Relaxed structures from a DFT study of these cases:
- the Σ3 (111)[1-10] symmetric tilt grain boundary in fcc Rh; pulled along its normal at 0 K with the lateral lattice held, 12-site bicrystal 2.7 Å across at its narrowest with boundaries 13 Å apart
- a perfect crystal of fcc Rh; pulled normal to (111) at 0 K with the lateral lattice held and no shear, in its smallest cell

They can include metastable forms, forms that only their symmetry keeps from distorting, and reference structures, such as a clean host or a free molecule. Many lattices were held, and may come from another functional. Learned potentials proposed many of the starting structures, and made any amorphous part.

A periodic cell (12 Rh atoms), relaxed in r2SCAN with the lattice held, which leaves a tensile stress of 0.4 GPa along z:
12
Lattice="2.6912 0 0 1.3456 2.3307 0 0 0 26.3735" pbc="T T T"
Rh 2.022 1.167 -0.002
Rh 0.673 0.388 2.201
Rh 3.363 1.941 4.391
Rh 2.016 1.163 6.591
Rh 0.669 0.386 8.791
Rh 3.357 1.938 10.982
Rh 2.009 1.159 13.184
Rh 3.359 1.938 15.388
Rh 0.669 0.386 17.578
Rh 2.016 1.164 19.778
Rh 3.364 1.941 21.978
Rh 0.675 0.389 24.168

A periodic cell (12 Rh atoms), relaxed in r2SCAN with the lattice held, which leaves a tensile stress of 14.2 GPa along z:
12
Lattice="2.6912 0 0 1.3456 2.3307 0 0 0 27.1647" pbc="T T T"
Rh 0.674 0.383 2.266
Rh 3.362 1.935 4.519
Rh 2.014 1.156 6.784
Rh 0.666 0.378 9.048
Rh 3.354 1.93 11.301
Rh 2.005 1.152 13.574
Rh 3.355 1.93 15.848
Rh 0.667 0.379 18.102
Rh 2.015 1.158 20.366
Rh 3.363 1.935 22.631
Rh 0.675 0.383 24.884
Rh 2.024 1.162 27.157

A periodic cell (12 Rh atoms), relaxed in r2SCAN with the lattice held, which leaves a tensile stress of 24.4 GPa along z:
12
Lattice="2.6912 0 0 1.3456 2.3307 0 0 0 27.9559" pbc="T T T"
Rh 0.682 0.391 2.338
Rh 3.367 1.944 4.655
Rh 2.017 1.167 6.984
Rh 0.669 0.387 9.313
Rh 3.357 1.937 11.63
Rh 2.007 1.159 13.974
Rh 3.356 1.94 16.317
Rh 0.668 0.389 18.633
Rh 2.017 1.167 20.961
Rh 3.365 1.947 23.29
Rh 0.677 0.397 25.607
Rh 2.029 1.173 27.951

A periodic cell (12 Rh atoms), relaxed in r2SCAN with the lattice held, which leaves a tensile stress of 31.6 GPa along z:
12
Lattice="2.6912 0 0 1.3456 2.3307 0 0 0 28.7471" pbc="T T T"
Rh 0.684 0.389 2.412
Rh 3.371 1.94 4.79
Rh 2.023 1.16 7.183
Rh 0.673 0.382 9.576
Rh 3.359 1.933 11.955
Rh 2.01 1.154 14.37
Rh 3.36 1.935 16.786
Rh 0.674 0.383 19.165
Rh 2.023 1.162 21.557
Rh 3.372 1.941 23.949
Rh 0.684 0.389 26.33
Rh 2.036 1.169 28.744

A periodic cell (12 Rh atoms), relaxed in r2SCAN with the lattice held, which leaves a tensile stress of 36.4 GPa along z:
12
Lattice="2.6912 0 0 1.3456 2.3307 0 0 0 29.5383" pbc="T T T"
Rh 0.685 0.399 2.489
Rh 3.372 1.948 4.926
Rh 2.024 1.167 7.383
Rh 0.675 0.389 9.84
Rh 3.361 1.94 12.275
Rh 2.011 1.16 14.771
Rh 3.361 1.937 17.258
Rh 0.674 0.386 19.697
Rh 2.024 1.165 22.151
Rh 3.373 1.943 24.606
Rh 0.685 0.392 27.045
Rh 2.036 1.176 29.533

A periodic cell (12 Rh atoms), relaxed in r2SCAN with the lattice held, which leaves a tensile stress of 38.1 GPa along z:
12
Lattice="2.6912 0 0 1.3456 2.3307 0 0 0 29.9339" pbc="T T T"
Rh 0.684 0.397 2.526
Rh 3.373 1.948 4.991
Rh 2.026 1.169 7.472
Rh 0.68 0.388 9.962
Rh 3.368 1.938 12.425
Rh 2.021 1.155 14.949
Rh 3.369 1.932 17.494
Rh 0.683 0.38 19.951
Rh 2.029 1.16 22.444
Rh 3.377 1.939 24.927
Rh 0.686 0.391 27.396
Rh 2.035 1.174 29.925

A periodic cell (12 Rh atoms), relaxed in r2SCAN with the lattice held, which leaves a tensile stress of 38.7 GPa along z:
12
Lattice="2.6912 0 0 1.3456 2.3307 0 0 0 30.1317" pbc="T T T"
Rh 0.693 0.397 2.555
Rh 3.381 1.949 5.022
Rh 2.031 1.17 7.53
Rh 0.68 0.391 10.025
Rh 3.369 1.943 12.508
Rh 2.022 1.164 15.038
Rh 3.366 1.937 17.613
Rh 0.681 0.386 20.078
Rh 2.031 1.167 22.588
Rh 3.38 1.942 25.083
Rh 0.692 0.392 27.569
Rh 2.043 1.176 30.099

A periodic cell (12 Rh atoms), relaxed in PBEsol with the lattice held, which leaves a tensile stress of 0.4 GPa along z:
12
Lattice="2.6732 0 0 1.3366 2.3151 0 0 0 26.1971" pbc="T T T"
Rh 0.668 0.381 2.176
Rh 3.338 1.922 4.353
Rh 1.999 1.149 6.538
Rh 0.662 0.377 8.723
Rh 3.332 1.919 10.9
Rh 1.994 1.146 13.087
Rh 3.332 1.917 15.274
Rh 0.662 0.375 17.452
Rh 1.999 1.149 19.637
Rh 3.338 1.92 21.821
Rh 0.666 0.378 23.999
Rh 2.004 1.151 26.186

A periodic cell (12 Rh atoms), relaxed in PBEsol with the lattice held, which leaves a tensile stress of 15.2 GPa along z:
12
Lattice="2.6732 0 0 1.3366 2.3151 0 0 0 26.983" pbc="T T T"
Rh 0.656 0.381 2.25
Rh 3.326 1.922 4.489
Rh 1.987 1.15 6.739
Rh 0.647 0.376 8.988
Rh 3.317 1.917 11.228
Rh 1.978 1.145 13.485
Rh 3.316 1.92 15.741
Rh 0.646 0.379 17.981
Rh 1.986 1.151 20.231
Rh 3.325 1.924 22.48
Rh 0.655 0.383 24.72
Rh 1.993 1.156 26.976

A periodic cell (12 Rh atoms), relaxed in PBEsol with the lattice held, which leaves a tensile stress of 26.1 GPa along z:
12
Lattice="2.6732 0 0 1.3366 2.3151 0 0 0 27.7689" pbc="T T T"
Rh 1.996 1.153 -0.003
Rh 0.656 0.379 2.323
Rh 3.325 1.92 4.626
Rh 1.986 1.147 6.94
Rh 0.645 0.373 9.253
Rh 3.315 1.914 11.556
Rh 1.975 1.141 13.882
Rh 3.314 1.914 16.208
Rh 0.645 0.373 18.511
Rh 1.985 1.147 20.824
Rh 3.325 1.92 23.137
Rh 0.656 0.379 25.441

A periodic cell (12 Rh atoms), relaxed in PBEsol with the lattice held, which leaves a tensile stress of 33.8 GPa along z:
12
Lattice="2.6732 0 0 1.3366 2.3151 0 0 0 28.5548" pbc="T T T"
Rh 0.653 0.377 2.39
Rh 3.321 1.917 4.757
Rh 1.981 1.144 7.134
Rh 0.641 0.37 9.51
Rh 3.31 1.911 11.877
Rh 1.967 1.137 14.272
Rh 3.308 1.912 16.669
Rh 0.639 0.37 19.036
Rh 1.98 1.144 21.411
Rh 3.32 1.919 23.787
Rh 0.65 0.376 26.154
Rh 1.993 1.151 28.55

A periodic cell (12 Rh atoms), relaxed in PBEsol with the lattice held, which leaves a tensile stress of 39.0 GPa along z:
12
Lattice="2.6732 0 0 1.3366 2.3151 0 0 0 29.3407" pbc="T T T"
Rh 0.653 0.373 2.462
Rh 3.321 1.914 4.889
Rh 1.981 1.14 7.328
Rh 0.64 0.366 9.765
Rh 3.309 1.908 12.194
Rh 1.967 1.134 14.66
Rh 3.309 1.909 17.132
Rh 0.639 0.369 19.559
Rh 1.98 1.143 21.998
Rh 3.321 1.916 24.435
Rh 0.653 0.376 26.864
Rh 1.995 1.149 29.336

A periodic cell (12 Rh atoms), relaxed in PBEsol with the lattice held, which leaves a tensile stress of 42.2 GPa along z:
12
Lattice="2.6732 0 0 1.3366 2.3151 0 0 0 30.1266" pbc="T T T"
Rh 0.653 0.372 2.526
Rh 3.321 1.913 5.006
Rh 1.981 1.14 7.507
Rh 0.641 0.366 10.003
Rh 3.31 1.907 12.476
Rh 1.968 1.132 15.071
Rh 3.308 1.905 17.589
Rh 0.638 0.364 20.082
Rh 1.979 1.138 22.571
Rh 3.32 1.911 25.074
Rh 0.651 0.37 27.554
Rh 1.992 1.145 30.097

A periodic cell (12 Rh atoms), relaxed in RPBE with the lattice held, which leaves a tensile stress of 0.5 GPa along z:
12
Lattice="2.7264 0 0 1.3632 2.3611 0 0 0 26.7185" pbc="T T T"
Rh 2.04 1.188 0.003
Rh 0.674 0.399 2.234
Rh 3.398 1.972 4.454
Rh 2.032 1.186 6.683
Rh 0.668 0.396 8.912
Rh 3.392 1.969 11.132
Rh 2.027 1.181 13.362
Rh 3.393 1.969 15.593
Rh 0.668 0.398 17.814
Rh 2.033 1.184 20.042
Rh 3.398 1.973 22.27
Rh 0.675 0.401 24.49

A periodic cell (12 Rh atoms), relaxed in RPBE with the lattice held, which leaves a tensile stress of 12.4 GPa along z:
12
Lattice="2.7264 0 0 1.3632 2.3611 0 0 0 27.5201" pbc="T T T"
Rh 2.046 1.183 0.007
Rh 0.68 0.395 2.309
Rh 3.403 1.967 4.593
Rh 2.037 1.178 6.886
Rh 0.671 0.39 9.18
Rh 3.395 1.962 11.464
Rh 2.029 1.174 13.767
Rh 3.395 1.963 16.069
Rh 0.672 0.391 18.352
Rh 2.038 1.178 20.646
Rh 3.404 1.967 22.94
Rh 0.681 0.395 25.225

A periodic cell (12 Rh atoms), relaxed in RPBE with the lattice held, which leaves a tensile stress of 21.1 GPa along z:
12
Lattice="2.7264 0 0 1.3632 2.3611 0 0 0 28.3216" pbc="T T T"
Rh 2.052 1.186 0.004
Rh 0.685 0.397 2.376
Rh 3.407 1.969 4.725
Rh 2.041 1.18 7.084
Rh 0.674 0.391 9.443
Rh 3.397 1.963 11.791
Rh 2.031 1.173 14.164
Rh 3.397 1.962 16.537
Rh 0.675 0.391 18.885
Rh 2.041 1.179 21.244
Rh 3.407 1.968 23.604
Rh 0.685 0.396 25.952

A periodic cell (12 Rh atoms), relaxed in RPBE with the lattice held, which leaves a tensile stress of 27.2 GPa along z:
12
Lattice="2.7264 0 0 1.3632 2.3611 0 0 0 29.1232" pbc="T T T"
Rh 2.045 1.184 0.007
Rh 0.678 0.394 2.451
Rh 3.4 1.965 4.863
Rh 2.033 1.176 7.286
Rh 0.666 0.387 9.71
Rh 3.388 1.959 12.123
Rh 2.02 1.17 14.567
Rh 3.388 1.96 17.012
Rh 0.666 0.389 19.425
Rh 2.033 1.178 21.848
Rh 3.4 1.967 24.271
Rh 0.678 0.395 26.683

A periodic cell (12 Rh atoms), relaxed in RPBE with the lattice held, which leaves a tensile stress of 31.2 GPa along z:
12
Lattice="2.7264 0 0 1.3632 2.3611 0 0 0 29.9247" pbc="T T T"
Rh 2.042 1.193 0.001
Rh 0.673 0.404 2.526
Rh 3.395 1.977 4.997
Rh 2.028 1.188 7.485
Rh 0.661 0.399 9.972
Rh 3.384 1.969 12.444
Rh 2.016 1.178 14.967
Rh 3.385 1.968 17.487
Rh 0.663 0.396 19.962
Rh 2.03 1.186 22.448
Rh 3.397 1.974 24.934
Rh 0.674 0.402 27.406

A periodic cell (12 Rh atoms), relaxed in RPBE with the lattice held, which leaves a tensile stress of 32.6 GPa along z:
12
Lattice="2.7264 0 0 1.3632 2.3611 0 0 0 30.3255" pbc="T T T"
Rh 2.034 1.194 0.024
Rh 0.667 0.405 2.574
Rh 3.388 1.978 5.078
Rh 2.022 1.19 7.593
Rh 0.654 0.4 10.112
Rh 3.376 1.973 12.613
Rh 2.009 1.184 15.185
Rh 3.377 1.973 17.733
Rh 0.655 0.4 20.237
Rh 2.022 1.189 22.755
Rh 3.388 1.979 25.277
Rh 0.666 0.404 27.773

A periodic cell (12 Rh atoms), relaxed in RPBE with the lattice held, which leaves a tensile stress of 33.2 GPa along z:
12
Lattice="2.7264 0 0 1.3632 2.3611 0 0 0 30.5259" pbc="T T T"
Rh 2.041 1.202 0.036
Rh 0.675 0.412 2.598
Rh 3.397 1.983 5.117
Rh 2.03 1.194 7.65
Rh 0.664 0.404 10.18
Rh 3.386 1.971 12.688
Rh 2.018 1.187 15.291
Rh 3.387 1.975 17.858
Rh 0.664 0.403 20.375
Rh 2.029 1.196 22.911
Rh 3.397 1.982 25.443
Rh 0.677 0.408 27.952

A periodic cell (1 Rh atom), relaxed in r2SCAN with the lattice held, which leaves a tensile stress of 0.3 GPa along z:
1
Lattice="-2.6912 0 0 1.3456 0.7769 -2.1974 1.3456 -2.3307 0" pbc="T T T"
Rh 0 0 0

A periodic cell (1 Rh atom), relaxed in r2SCAN with the lattice held, which leaves a tensile stress of 14.5 GPa along z:
1
Lattice="-2.6912 0 0 1.3456 0.7769 -2.2633 1.3456 -2.3307 0" pbc="T T T"
Rh 0 0 0

A periodic cell (1 Rh atom), relaxed in r2SCAN with the lattice held, which leaves a tensile stress of 25.0 GPa along z:
1
Lattice="-2.6912 0 0 1.3456 0.7769 -2.3292 1.3456 -2.3307 0" pbc="T T T"
Rh 0 0 0

A periodic cell (1 Rh atom), relaxed in r2SCAN with the lattice held, which leaves a tensile stress of 32.3 GPa along z:
1
Lattice="-2.6912 0 0 1.3456 0.7769 -2.3951 1.3456 -2.3307 0" pbc="T T T"
Rh 0 0 0

A periodic cell (1 Rh atom), relaxed in r2SCAN with the lattice held, which leaves a tensile stress of 37.0 GPa along z:
1
Lattice="-2.6912 0 0 1.3456 0.7769 -2.461 1.3456 -2.3307 0" pbc="T T T"
Rh 0 0 0

A periodic cell (1 Rh atom), relaxed in r2SCAN with the lattice held, which leaves a tensile stress of 39.8 GPa along z:
1
Lattice="-2.6912 0 0 1.3456 0.7769 -2.527 1.3456 -2.3307 0" pbc="T T T"
Rh 0 0 0

A periodic cell (1 Rh atom), relaxed in r2SCAN with the lattice held, which leaves a tensile stress of 41.1 GPa along z:
1
Lattice="-2.6912 0 0 1.3456 0.7769 -2.5929 1.3456 -2.3307 0" pbc="T T T"
Rh 0 0 0

A periodic cell (1 Rh atom), relaxed in r2SCAN with the lattice held, which leaves a tensile stress of 41.2 GPa along z:
1
Lattice="-2.6912 0 0 1.3456 0.7769 -2.6588 1.3456 -2.3307 0" pbc="T T T"
Rh 0 0 0

A periodic cell (1 Rh atom), relaxed in r2SCAN with the lattice held, which leaves a tensile stress of 40.6 GPa along z:
1
Lattice="-2.6912 0 0 1.3456 0.7769 -2.7247 1.3456 -2.3307 0" pbc="T T T"
Rh 0 0 0

A periodic cell (1 Rh atom), relaxed in r2SCAN with the lattice held, which leaves a tensile stress of 39.3 GPa along z:
1
Lattice="-2.6912 0 0 1.3456 0.7769 -2.7907 1.3456 -2.3307 0" pbc="T T T"
Rh 0 0 0

A periodic cell (1 Rh atom), relaxed in r2SCAN with the lattice held, which leaves a tensile stress of 37.5 GPa along z:
1
Lattice="-2.6912 0 0 1.3456 0.7769 -2.8566 1.3456 -2.3307 0" pbc="T T T"
Rh 0 0 0

A periodic cell (1 Rh atom), relaxed in r2SCAN with the lattice held, which leaves a tensile stress of 41.0 GPa along z:
1
Lattice="-2.6912 0 0 1.3456 0.7769 -2.6918 1.3456 -2.3307 0" pbc="T T T"
Rh 0 0 0

A periodic cell (1 Rh atom), relaxed in r2SCAN with the lattice held, which leaves a tensile stress of 41.1 GPa along z:
1
Lattice="-2.6912 0 0 1.3456 0.7769 -2.6753 1.3456 -2.3307 0" pbc="T T T"
Rh 0 0 0

A periodic cell (1 Rh atom), relaxed in PBEsol with the lattice held, which leaves a tensile stress of 0.3 GPa along z:
1
Lattice="-2.6732 0 0 1.3366 0.7717 -2.1827 1.3366 -2.3151 0" pbc="T T T"
Rh 0 0 0

A periodic cell (1 Rh atom), relaxed in PBEsol with the lattice held, which leaves a tensile stress of 15.5 GPa along z:
1
Lattice="-2.6732 0 0 1.3366 0.7717 -2.2481 1.3366 -2.3151 0" pbc="T T T"
Rh 0 0 0

A periodic cell (1 Rh atom), relaxed in PBEsol with the lattice held, which leaves a tensile stress of 26.7 GPa along z:
1
Lattice="-2.6732 0 0 1.3366 0.7717 -2.3136 1.3366 -2.3151 0" pbc="T T T"
Rh 0 0 0

A periodic cell (1 Rh atom), relaxed in PBEsol with the lattice held, which leaves a tensile stress of 34.5 GPa along z:
1
Lattice="-2.6732 0 0 1.3366 0.7717 -2.3791 1.3366 -2.3151 0" pbc="T T T"
Rh 0 0 0

A periodic cell (1 Rh atom), relaxed in PBEsol with the lattice held, which leaves a tensile stress of 39.6 GPa along z:
1
Lattice="-2.6732 0 0 1.3366 0.7717 -2.4446 1.3366 -2.3151 0" pbc="T T T"
Rh 0 0 0

A periodic cell (1 Rh atom), relaxed in PBEsol with the lattice held, which leaves a tensile stress of 42.7 GPa along z:
1
Lattice="-2.6732 0 0 1.3366 0.7717 -2.5101 1.3366 -2.3151 0" pbc="T T T"
Rh 0 0 0

A periodic cell (1 Rh atom), relaxed in PBEsol with the lattice held, which leaves a tensile stress of 44.2 GPa along z:
1
Lattice="-2.6732 0 0 1.3366 0.7717 -2.5755 1.3366 -2.3151 0" pbc="T T T"
Rh 0 0 0

A periodic cell (1 Rh atom), relaxed in PBEsol with the lattice held, which leaves a tensile stress of 44.5 GPa along z:
1
Lattice="-2.6732 0 0 1.3366 0.7717 -2.641 1.3366 -2.3151 0" pbc="T T T"
Rh 0 0 0

A periodic cell (1 Rh atom), relaxed in PBEsol with the lattice held, which leaves a tensile stress of 43.9 GPa along z:
1
Lattice="-2.6732 0 0 1.3366 0.7717 -2.7065 1.3366 -2.3151 0" pbc="T T T"
Rh 0 0 0

A periodic cell (1 Rh atom), relaxed in PBEsol with the lattice held, which leaves a tensile stress of 42.6 GPa along z:
1
Lattice="-2.6732 0 0 1.3366 0.7717 -2.772 1.3366 -2.3151 0" pbc="T T T"
Rh 0 0 0

A periodic cell (1 Rh atom), relaxed in PBEsol with the lattice held, which leaves a tensile stress of 40.8 GPa along z:
1
Lattice="-2.6732 0 0 1.3366 0.7717 -2.8375 1.3366 -2.3151 0" pbc="T T T"
Rh 0 0 0

A periodic cell (1 Rh atom), relaxed in PBEsol with the lattice held, which leaves a tensile stress of 44.3 GPa along z:
1
Lattice="-2.6732 0 0 1.3366 0.7717 -2.6738 1.3366 -2.3151 0" pbc="T T T"
Rh 0 0 0

A periodic cell (1 Rh atom), relaxed in PBEsol with the lattice held, which leaves a tensile stress of 44.4 GPa along z:
1
Lattice="-2.6732 0 0 1.3366 0.7717 -2.6574 1.3366 -2.3151 0" pbc="T T T"
Rh 0 0 0

A periodic cell (1 Rh atom), relaxed in RPBE with the lattice held, which leaves a tensile stress of 0.4 GPa along z:
1
Lattice="-2.7264 0 0 1.3632 0.787 -2.2261 1.3632 -2.3611 0" pbc="T T T"
Rh 0 0 0

A periodic cell (1 Rh atom), relaxed in RPBE with the lattice held, which leaves a tensile stress of 12.6 GPa along z:
1
Lattice="-2.7264 0 0 1.3632 0.787 -2.2929 1.3632 -2.3611 0" pbc="T T T"
Rh 0 0 0

A periodic cell (1 Rh atom), relaxed in RPBE with the lattice held, which leaves a tensile stress of 21.5 GPa along z:
1
Lattice="-2.7264 0 0 1.3632 0.787 -2.3597 1.3632 -2.3611 0" pbc="T T T"
Rh 0 0 0

A periodic cell (1 Rh atom), relaxed in RPBE with the lattice held, which leaves a tensile stress of 27.7 GPa along z:
1
Lattice="-2.7264 0 0 1.3632 0.787 -2.4265 1.3632 -2.3611 0" pbc="T T T"
Rh 0 0 0

A periodic cell (1 Rh atom), relaxed in RPBE with the lattice held, which leaves a tensile stress of 31.7 GPa along z:
1
Lattice="-2.7264 0 0 1.3632 0.787 -2.4932 1.3632 -2.3611 0" pbc="T T T"
Rh 0 0 0

A periodic cell (1 Rh atom), relaxed in RPBE with the lattice held, which leaves a tensile stress of 34.0 GPa along z:
1
Lattice="-2.7264 0 0 1.3632 0.787 -2.56 1.3632 -2.3611 0" pbc="T T T"
Rh 0 0 0

A periodic cell (1 Rh atom), relaxed in RPBE with the lattice held, which leaves a tensile stress of 35.1 GPa along z:
1
Lattice="-2.7264 0 0 1.3632 0.787 -2.6268 1.3632 -2.3611 0" pbc="T T T"
Rh 0 0 0

A periodic cell (1 Rh atom), relaxed in RPBE with the lattice held, which leaves a tensile stress of 35.2 GPa along z:
1
Lattice="-2.7264 0 0 1.3632 0.787 -2.6936 1.3632 -2.3611 0" pbc="T T T"
Rh 0 0 0

A periodic cell (1 Rh atom), relaxed in RPBE with the lattice held, which leaves a tensile stress of 34.6 GPa along z:
1
Lattice="-2.7264 0 0 1.3632 0.787 -2.7604 1.3632 -2.3611 0" pbc="T T T"
Rh 0 0 0

A periodic cell (1 Rh atom), relaxed in RPBE with the lattice held, which leaves a tensile stress of 33.5 GPa along z:
1
Lattice="-2.7264 0 0 1.3632 0.787 -2.8272 1.3632 -2.3611 0" pbc="T T T"
Rh 0 0 0

A periodic cell (1 Rh atom), relaxed in RPBE with the lattice held, which leaves a tensile stress of 32.0 GPa along z:
1
Lattice="-2.7264 0 0 1.3632 0.787 -2.8939 1.3632 -2.3611 0" pbc="T T T"
Rh 0 0 0

A periodic cell (1 Rh atom), relaxed in RPBE with the lattice held, which leaves a tensile stress of 35.0 GPa along z:
1
Lattice="-2.7264 0 0 1.3632 0.787 -2.727 1.3632 -2.3611 0" pbc="T T T"
Rh 0 0 0

A periodic cell (1 Rh atom), relaxed in RPBE with the lattice held, which leaves a tensile stress of 35.1 GPa along z:
1
Lattice="-2.7264 0 0 1.3632 0.787 -2.7103 1.3632 -2.3611 0" pbc="T T T"
Rh 0 0 0
